Relaxed structures: Im-3m W(110) on Pnma ZrPtGe(100)

9 cells of W(110) on 2 of ZrPtGe(100), with [1-12] along [001]; the film is strained by −0.7% and −3.1% in the plane and +1.6% along its normal. The learned potential PET-MAD placed the film on the substrate, for up to three pairs of terminations. DFT then relaxed up to 6 Å on each side of the interface, with the rest of the substrate held and the rest of the film rigid, and the same atoms of each slab alone.

The interface (Ge16Pt16W54Zr16), relaxed in r2SCAN+rVV10:
102
Lattice="0 7.6849 0 -7.9549 0 0 0 0 40.32" pbc="T T F"
Ge -4.969 2.734 7.407
Ge -0.992 2.734 7.407
Pt -6.962 4.283 7.531
Pt -2.984 4.283 7.531
Ge -6.961 6.88 7.708
Ge -2.983 6.88 7.708
Pt -4.973 0.495 8.616
Pt -0.996 0.495 8.616
Zr -4.969 5.322 9.175
Zr -0.992 5.322 9.175
Zr -6.961 2.364 9.517
Zr -2.983 2.364 9.517
Pt -6.958 7.16 10.419
Pt -2.981 7.16 10.419
Ge -4.971 0.924 11.089
Ge -0.994 0.924 11.089
Ge -6.961 4.738 11.141
Ge -2.983 4.738 11.141
Pt -4.971 3.332 11.787
Pt -0.993 3.332 11.787
Zr -4.972 6.282 12.579
Zr -0.994 6.282 12.579
Zr -6.96 1.403 12.941
Zr -2.983 1.403 12.941
Pt -6.96 4.336 13.724
Pt -2.983 4.336 13.724
Ge -4.979 2.943 14.383
Ge -0.987 2.937 14.382
Ge -6.968 6.716 14.501
Ge -2.974 6.729 14.466
Pt -4.979 0.469 15.008
Pt -0.983 0.477 15.07
Zr -1.012 5.242 16.005
Zr -4.957 5.251 16.009
Zr -2.98 2.364 16.193
Zr -6.964 2.438 16.253
Pt -2.979 7.091 17.028
Pt -6.969 7.104 17.128
Ge -4.965 1.018 17.529
Ge -1.009 1.053 17.646
Ge -6.997 4.707 17.924
Ge -3.006 4.486 18.084
Zr -1.224 6.425 19.25
Zr -4.776 6.469 19.209
Zr -3.078 1.633 19.349
Pt -0.858 3.549 19.312
Pt -5.187 3.696 19.343
Zr -6.897 1.252 19.41
W -3.564 5.045 21.606
W -6.229 5.133 21.633
W -5.364 0.007 21.686
W -4.503 2.528 21.71
W -1.819 2.47 21.728
W -0.929 5.011 21.732
W -2.702 7.587 21.655
W -0.05 7.587 21.705
W -7.149 2.594 21.753
W -5.353 3.789 23.926
W -2.721 3.788 23.935
W -0.057 3.79 23.932
W -7.123 6.341 23.939
W -4.475 6.334 23.902
W -1.829 6.352 23.938
W -6.231 1.218 23.951
W -3.581 1.219 23.957
W -0.935 1.23 23.964
W -7.116 2.503 26.212
W -4.473 2.502 26.207
W -1.814 2.504 26.207
W -6.246 5.067 26.204
W -3.593 5.063 26.199
W -0.945 5.069 26.212
W -5.355 7.619 26.206
W -2.709 7.625 26.201
W -0.053 7.623 26.208
W -6.241 1.22 28.466
W -3.589 1.22 28.466
W -0.938 1.22 28.466
W -5.357 3.782 28.466
W -2.705 3.782 28.466
W -0.054 3.782 28.466
W -7.125 6.343 28.466
W -4.473 6.343 28.466
W -1.821 6.343 28.466
W -7.123 2.499 30.724
W -4.471 2.499 30.724
W -1.819 2.499 30.724
W -6.239 5.061 30.724
W -3.587 5.061 30.724
W -0.936 5.061 30.724
W -5.355 7.623 30.724
W -2.703 7.623 30.724
W -0.052 7.623 30.724
W -6.238 1.216 32.913
W -3.586 1.216 32.913
W -0.935 1.216 32.913
W -5.354 3.778 32.913
W -2.702 3.778 32.913
W -0.051 3.778 32.913
W -7.122 6.339 32.913
W -4.47 6.339 32.913
W -1.819 6.339 32.913

The strained slab of Im-3m W(110) alone (W54), relaxed in r2SCAN+rVV10:
54
Lattice="0 7.6849 0 -7.9549 0 0 0 0 25.6" pbc="T T F"
W -7.138 2.498 7.21
W -4.486 2.498 7.21
W -1.834 2.498 7.21
W -6.253 5.059 7.21
W -3.602 5.059 7.21
W -0.95 5.059 7.21
W -5.37 7.621 7.21
W -2.718 7.621 7.21
W -0.066 7.621 7.21
W -6.254 1.218 9.4
W -3.602 1.218 9.4
W -0.951 1.218 9.4
W -5.37 3.779 9.4
W -2.718 3.779 9.4
W -0.067 3.779 9.4
W -7.138 6.341 9.4
W -4.486 6.341 9.4
W -1.835 6.341 9.4
W -7.138 2.499 11.682
W -4.487 2.499 11.682
W -1.835 2.499 11.683
W -6.254 5.061 11.682
W -3.603 5.061 11.682
W -0.951 5.061 11.682
W -5.37 7.622 11.682
W -2.719 7.622 11.682
W -0.067 7.622 11.682
W -6.255 1.218 13.936
W -3.603 1.218 13.936
W -0.951 1.218 13.936
W -5.371 3.78 13.936
W -2.719 3.78 13.936
W -0.067 3.78 13.936
W -7.138 6.342 13.936
W -4.487 6.342 13.936
W -1.835 6.342 13.936
W -7.136 2.498 16.194
W -4.485 2.498 16.194
W -1.833 2.498 16.194
W -6.253 5.06 16.194
W -3.601 5.06 16.194
W -0.949 5.06 16.194
W -5.369 7.621 16.194
W -2.717 7.621 16.194
W -0.065 7.621 16.194
W -6.252 1.214 18.383
W -3.6 1.214 18.383
W -0.949 1.214 18.383
W -5.368 3.776 18.383
W -2.716 3.776 18.383
W -0.065 3.776 18.383
W -7.136 6.338 18.383
W -4.484 6.338 18.383
W -1.832 6.338 18.383

The interface (Ge16Pt16W54Zr16), relaxed in r2SCAN+rVV10:
102
Lattice="0 7.6849 0 -7.9549 0 0 0 0 38.4" pbc="T T F"
Zr -4.977 6.164 6.593
Zr -0.999 6.164 6.593
Zr -6.965 1.396 6.834
Zr -2.988 1.396 6.834
Pt -6.962 4.449 7.489
Pt -2.984 4.449 7.489
Ge -4.974 2.982 7.851
Ge -0.997 2.982 7.851
Ge -6.966 6.823 8.363
Ge -2.988 6.823 8.363
Pt -4.976 0.582 8.903
Pt -0.998 0.582 8.903
Zr -4.972 5.241 9.676
Zr -0.995 5.241 9.676
Zr -6.965 2.471 9.959
Zr -2.987 2.471 9.959
Pt -6.958 7.189 10.897
Pt -2.981 7.189 10.897
Ge -4.972 0.932 11.485
Ge -0.994 0.932 11.485
Ge -6.96 4.774 11.547
Ge -2.983 4.774 11.547
Pt -4.972 3.349 12.221
Pt -0.994 3.349 12.221
Zr -4.972 6.282 13.003
Zr -0.994 6.282 13.003
Zr -6.96 1.403 13.366
Zr -2.983 1.403 13.366
Pt -6.951 4.334 14.202
Pt -2.988 4.344 14.23
Ge -4.977 2.916 14.837
Ge -0.985 2.919 14.813
Ge -6.968 6.751 14.853
Ge -2.985 6.77 14.891
Pt -4.969 0.496 15.498
Pt -1.003 0.486 15.513
Zr -4.963 5.301 16.316
Zr -0.997 5.263 16.355
Zr -2.949 2.38 16.734
Zr -6.981 2.384 16.763
Pt -6.969 7.22 17.365
Pt -2.944 7.296 17.498
Ge -0.936 0.828 18.349
Ge -6.9 4.924 18.323
Ge -5.006 0.661 18.41
Pt -4.927 3.209 18.404
Ge -3.089 5.006 18.439
Pt -1.086 3.399 18.519
W -6.566 7.07 20.421
W -2.988 1.972 20.48
W -3.885 7.073 20.542
W -1.241 7.096 20.636
W -5.659 1.944 20.686
W -0.324 1.943 20.7
W -7.422 4.501 20.731
W -4.766 4.539 20.687
W -2.107 4.533 20.764
W -4.77 0.645 22.822
W -2.121 0.652 22.827
W -3.881 3.211 22.848
W -7.414 0.635 22.876
W -6.531 3.213 22.906
W -1.238 3.203 22.907
W -5.658 5.803 22.865
W -3.017 5.797 22.902
W -0.351 5.787 22.889
W -5.65 1.932 25.143
W -3.011 1.931 25.133
W -0.356 1.928 25.144
W -7.421 4.498 25.145
W -4.771 4.5 25.143
W -2.122 4.497 25.145
W -6.536 7.061 25.137
W -3.889 7.064 25.137
W -1.24 7.061 25.145
W -7.423 0.653 27.402
W -4.771 0.653 27.402
W -2.12 0.653 27.402
W -6.539 3.214 27.402
W -3.888 3.214 27.402
W -1.236 3.214 27.402
W -5.655 5.776 27.402
W -3.004 5.776 27.402
W -0.352 5.776 27.402
W -5.653 1.932 29.66
W -3.002 1.932 29.66
W -0.35 1.932 29.66
W -7.421 4.494 29.66
W -4.769 4.494 29.66
W -2.118 4.494 29.66
W -6.537 7.055 29.66
W -3.886 7.055 29.66
W -1.234 7.055 29.66
W -7.42 0.648 31.849
W -4.769 0.648 31.849
W -2.117 0.648 31.849
W -6.536 3.21 31.849
W -3.885 3.21 31.849
W -1.233 3.21 31.849
W -5.652 5.772 31.849
W -3.001 5.772 31.849
W -0.349 5.772 31.849

The interface (Ge16Pt16W54Zr16), relaxed in r2SCAN+rVV10:
102
Lattice="0 7.6849 0 -7.9549 0 0 0 0 40.32" pbc="T T F"
Zr -6.961 1.4 7.299
Zr -2.984 1.4 7.299
Ge -4.973 2.871 8.154
Ge -0.996 2.871 8.154
Pt -6.962 4.299 8.33
Pt -2.984 4.299 8.33
Ge -6.962 6.72 8.378
Ge -2.984 6.72 8.378
Pt -4.971 0.449 9.303
Pt -0.994 0.449 9.303
Zr -4.972 5.329 9.997
Zr -0.995 5.329 9.997
Zr -6.961 2.375 10.37
Zr -2.984 2.375 10.37
Pt -6.959 7.194 11.183
Pt -2.981 7.194 11.183
Ge -4.971 0.923 11.857
Ge -0.994 0.923 11.857
Ge -6.962 4.757 11.924
Ge -2.985 4.757 11.924
Pt -4.972 3.349 12.578
Pt -0.994 3.349 12.578
Zr -4.972 6.282 13.36
Zr -0.994 6.282 13.36
Zr -6.96 1.403 13.723
Zr -2.983 1.403 13.723
Pt -6.96 4.336 14.505
Pt -2.983 4.336 14.505
Ge -4.968 2.885 15.192
Ge -0.99 2.946 15.216
Ge -6.952 6.756 15.222
Ge -2.953 6.764 15.182
Pt -4.948 0.51 15.811
Pt -0.959 0.543 15.896
Zr -4.945 5.187 16.652
Zr -0.991 5.319 16.783
Zr -6.954 2.439 17.146
Zr -2.959 2.419 17.133
Pt -3.022 7.226 17.62
Pt -6.868 7.277 17.68
Ge -2.709 4.911 19.056
Ge -7.178 5.058 19.052
Zr -1.043 0.384 19.17
Pt -0.893 3.224 19.17
Pt -5.022 3.637 19.246
Zr -4.869 6.555 19.403
Ge -6.304 1.265 19.616
Ge -3.517 1.485 19.697
W -0.883 5.179 21.515
W -7.119 2.643 21.63
W -2.639 0.058 21.749
W -1.788 2.595 21.658
W -6.195 5.18 21.661
W -3.534 5.195 21.651
W -7.928 0.019 21.762
W -5.284 0.127 21.787
W -4.446 2.682 21.803
W -0.882 1.355 23.934
W -2.649 3.915 23.918
W -0.02 3.919 23.888
W -7.076 6.471 23.938
W -1.764 6.454 23.936
W -3.527 1.346 23.981
W -6.191 1.365 23.971
W -5.321 3.918 23.959
W -4.418 6.452 23.964
W -5.305 0.066 26.217
W -2.648 0.065 26.215
W -0.001 0.066 26.214
W -7.077 2.636 26.212
W -4.419 2.633 26.219
W -1.765 2.631 26.207
W -6.193 5.192 26.213
W -3.534 5.187 26.211
W -0.884 5.191 26.204
W -6.187 1.348 28.472
W -3.535 1.348 28.472
W -0.884 1.348 28.472
W -5.303 3.91 28.472
W -2.652 3.91 28.472
W 0 3.91 28.472
W -7.071 6.471 28.472
W -4.419 6.471 28.472
W -1.768 6.471 28.472
W -7.953 0.066 30.73
W -5.301 0.066 30.73
W -2.65 0.066 30.73
W -7.069 2.628 30.73
W -4.417 2.628 30.73
W -1.766 2.628 30.73
W -6.185 5.189 30.73
W -3.534 5.189 30.73
W -0.882 5.189 30.73
W -6.184 1.344 32.919
W -3.533 1.344 32.919
W -0.881 1.344 32.919
W -7.952 3.906 32.919
W -5.3 3.906 32.919
W -2.649 3.906 32.919
W -7.068 6.467 32.919
W -4.417 6.467 32.919
W -1.765 6.467 32.919
